Relaxed structures: I41/amd YSi2(001) on R-3m PdCoO2(0001)

5 cells of YSi2(001) on 12 of PdCoO2(0001), with [1-10] along [1-210]; the film is strained by +4.7% and +0.8% in the plane and −4.1% along its normal. The learned potential PET-MAD placed the film on the substrate, for up to three pairs of terminations. DFT then relaxed up to 6 Å on each side of the interface, with the rest of the substrate held and the rest of the film rigid, and the same atoms of each slab alone.

The interface (24 Co, 48 O, 24 Pd, 40 Si and 20 Y atoms), relaxed in r2SCAN+rVV10:
156
Lattice="5.634 0 0 -2.817 14.6377 0 0 0 38.4" pbc="T T F"
O 1.409 0.821 7.228
O 4.226 0.821 7.228
O 0.001 3.26 7.228
O 2.818 3.26 7.228
O 1.409 5.7 7.228
O 4.226 5.7 7.228
O 0.001 8.139 7.228
O 2.818 8.139 7.228
O -1.407 10.579 7.228
O 1.409 10.579 7.228
O 0.001 13.019 7.228
O 2.818 13.019 7.228
Co 0 1.634 8.095
Co 2.817 1.634 8.095
Co 1.408 4.073 8.095
Co 4.225 4.073 8.095
Co 0 6.513 8.095
Co 2.817 6.513 8.095
Co -1.409 8.953 8.095
Co 1.409 8.953 8.095
Co 0 11.392 8.095
Co 2.817 11.392 8.095
Co -1.409 13.832 8.095
Co 1.409 13.832 8.095
O 0.001 0.007 9.081
O 2.818 0.007 9.081
O 1.41 2.447 9.081
O 4.227 2.447 9.081
O 0.001 4.886 9.081
O 2.818 4.886 9.081
O -1.407 7.326 9.081
O 1.41 7.326 9.081
O 0.001 9.766 9.081
O 2.818 9.766 9.081
O -1.407 12.205 9.081
O 1.41 12.205 9.081
Pd 0.003 0.003 11.045
Pd 2.82 0.003 11.045
Pd 1.411 2.442 11.045
Pd 4.228 2.442 11.045
Pd 0.003 4.882 11.045
Pd 2.82 4.882 11.045
Pd -1.406 7.322 11.045
Pd 1.411 7.322 11.045
Pd 0.003 9.761 11.045
Pd 2.82 9.761 11.045
Pd -1.406 12.201 11.045
Pd 1.411 12.201 11.045
O 0.009 0.021 13.045
O 2.821 0.024 13.044
O 1.421 7.303 13.024
O 4.221 7.297 13.029
O 2.826 9.745 13.016
O -0.004 9.759 13.005
O -1.412 12.208 13.023
O 1.413 12.216 13.014
O 1.41 2.448 13.065
O 4.225 2.446 13.065
O -0.001 4.867 13.051
O 2.819 4.859 13.055
Co 1.412 10.574 13.937
Co 1.416 0.822 14.028
Co 4.23 0.825 14.022
Co 2.815 3.25 14.046
Co 0.001 3.255 14.04
Co 1.415 5.683 14.004
Co 4.22 5.682 14.011
Co 0.002 8.129 13.95
Co 2.824 8.121 13.981
Co -1.408 10.57 13.961
Co -0.001 13.022 13.97
Co 2.821 13.021 13.983
O 0.012 6.526 14.924
O -1.39 8.953 14.921
O 1.395 8.962 14.888
O 0.018 11.375 14.887
O 2.804 11.376 14.917
O 1.402 13.802 14.929
O 0.022 1.631 15.013
O 2.837 1.614 15.021
O 1.391 4.084 15.019
O 4.212 4.067 15.015
O 2.823 6.503 14.972
O -1.409 13.821 14.967
Pd 0.06 6.857 16.993
Pd 1.369 9.074 16.974
Pd 0.029 11.249 16.97
Pd 1.325 13.47 17.004
Pd -1.51 8.992 17.064
Pd 2.908 11.332 17.056
Pd 3.241 1.289 17.232
Pd 0.398 1.751 17.189
Pd 3.827 3.954 17.192
Pd 0.986 4.412 17.228
Pd 2.87 6.581 17.182
Pd -1.48 13.751 17.174
Si 2.112 2.85 18.446
Si 5.027 0.15 18.492
Si -0.796 5.545 18.499
Si 2.555 8.39 18.661
Si -1.16 11.938 18.652
Y -0.389 8.608 19.665
Y 1.789 11.732 19.662
Y 2.113 0.015 19.829
Y 4.931 2.846 19.81
Y 2.115 5.676 19.836
Si 2.113 2.846 20.852
Si -0.666 5.751 20.856
Si 2.273 8.738 20.918
Si -0.867 11.595 20.913
Si 2.075 14.582 20.85
Si 3.529 1.419 22.041
Si 0.696 4.271 22.042
Si 3.6 7.207 22.036
Si 0.702 10.168 21.978
Si -2.194 13.126 22.034
Y 0.702 1.392 23.201
Y 3.522 4.302 23.203
Y 0.747 7.24 23.176
Y 3.522 10.166 23.226
Y 0.66 13.092 23.174
Si 3.521 1.383 24.336
Si 0.704 4.311 24.336
Si 3.521 7.238 24.336
Si 0.704 10.166 24.336
Si -2.113 13.093 24.336
Si 4.93 2.848 25.491
Si 2.113 5.775 25.491
Si -0.704 8.703 25.491
Si 2.113 11.63 25.491
Si -0.704 14.558 25.491
Y 2.113 2.843 26.609
Y -0.704 5.77 26.609
Y 2.113 8.698 26.609
Y -0.704 11.625 26.609
Y 2.113 14.553 26.609
Si 4.931 2.838 27.78
Si 2.114 5.765 27.78
Si -0.703 8.693 27.78
Si 2.114 11.62 27.78
Si -0.703 14.548 27.78
Si 0.714 1.38 28.966
Si 3.531 4.308 28.966
Si 0.713 7.235 28.966
Si 3.531 10.163 28.966
Si 0.714 13.09 28.966
Y 3.522 1.382 30.169
Y 0.705 4.31 30.169
Y 3.523 7.237 30.169
Y 0.705 10.165 30.169
Y -2.112 13.092 30.169
Si 0.701 1.385 31.241
Si 3.518 4.313 31.241
Si 0.701 7.24 31.241
Si 3.518 10.168 31.241
Si 0.701 13.095 31.241

The strained slab of I41/amd YSi2(001) alone (40 Si and 20 Y atoms), relaxed in r2SCAN+rVV10:
60
Lattice="5.634 0 0 -2.817 14.6377 0 0 0 25.92" pbc="T T F"
Si 2.104 2.856 6.672
Si -0.713 5.784 6.672
Si 2.104 8.711 6.672
Si -0.713 11.639 6.672
Si 2.104 14.566 6.672
Y 4.922 2.855 7.769
Y 2.105 5.782 7.77
Y -0.712 8.71 7.769
Y 2.105 11.638 7.769
Y -0.712 14.566 7.77
Si 2.106 2.854 8.937
Si -0.711 5.782 8.937
Si 2.106 8.709 8.937
Si -0.71 11.637 8.937
Si 2.106 14.564 8.937
Si 3.514 1.389 10.101
Si 0.697 4.317 10.101
Si 3.514 7.245 10.101
Si 0.697 10.172 10.101
Si -2.12 13.099 10.101
Y 0.697 1.391 11.282
Y 3.514 4.318 11.282
Y 0.697 7.246 11.282
Y 3.514 10.173 11.282
Y 0.697 13.101 11.282
Si 3.514 1.391 12.382
Si 0.698 4.319 12.382
Si 3.514 7.246 12.382
Si 0.698 10.174 12.382
Si -2.119 13.101 12.382
Si 4.923 2.856 13.537
Si 2.107 5.783 13.537
Si -0.711 8.711 13.537
Si 2.107 11.639 13.537
Si -0.71 14.566 13.537
Y 2.106 2.851 14.655
Y -0.711 5.778 14.655
Y 2.106 8.706 14.655
Y -0.711 11.633 14.655
Y 2.106 14.561 14.655
Si 4.924 2.846 15.826
Si 2.107 5.773 15.826
Si -0.71 8.701 15.826
Si 2.107 11.628 15.826
Si -0.71 14.556 15.826
Si 0.707 1.388 17.012
Si 3.524 4.316 17.012
Si 0.707 7.243 17.012
Si 3.524 10.171 17.012
Si 0.707 13.098 17.012
Y 3.516 1.39 18.215
Y 0.699 4.318 18.215
Y 3.516 7.245 18.215
Y 0.699 10.173 18.215
Y -2.118 13.101 18.215
Si 0.694 1.393 19.288
Si 3.511 4.321 19.288
Si 0.694 7.248 19.288
Si 3.511 10.176 19.288
Si 0.694 13.104 19.288
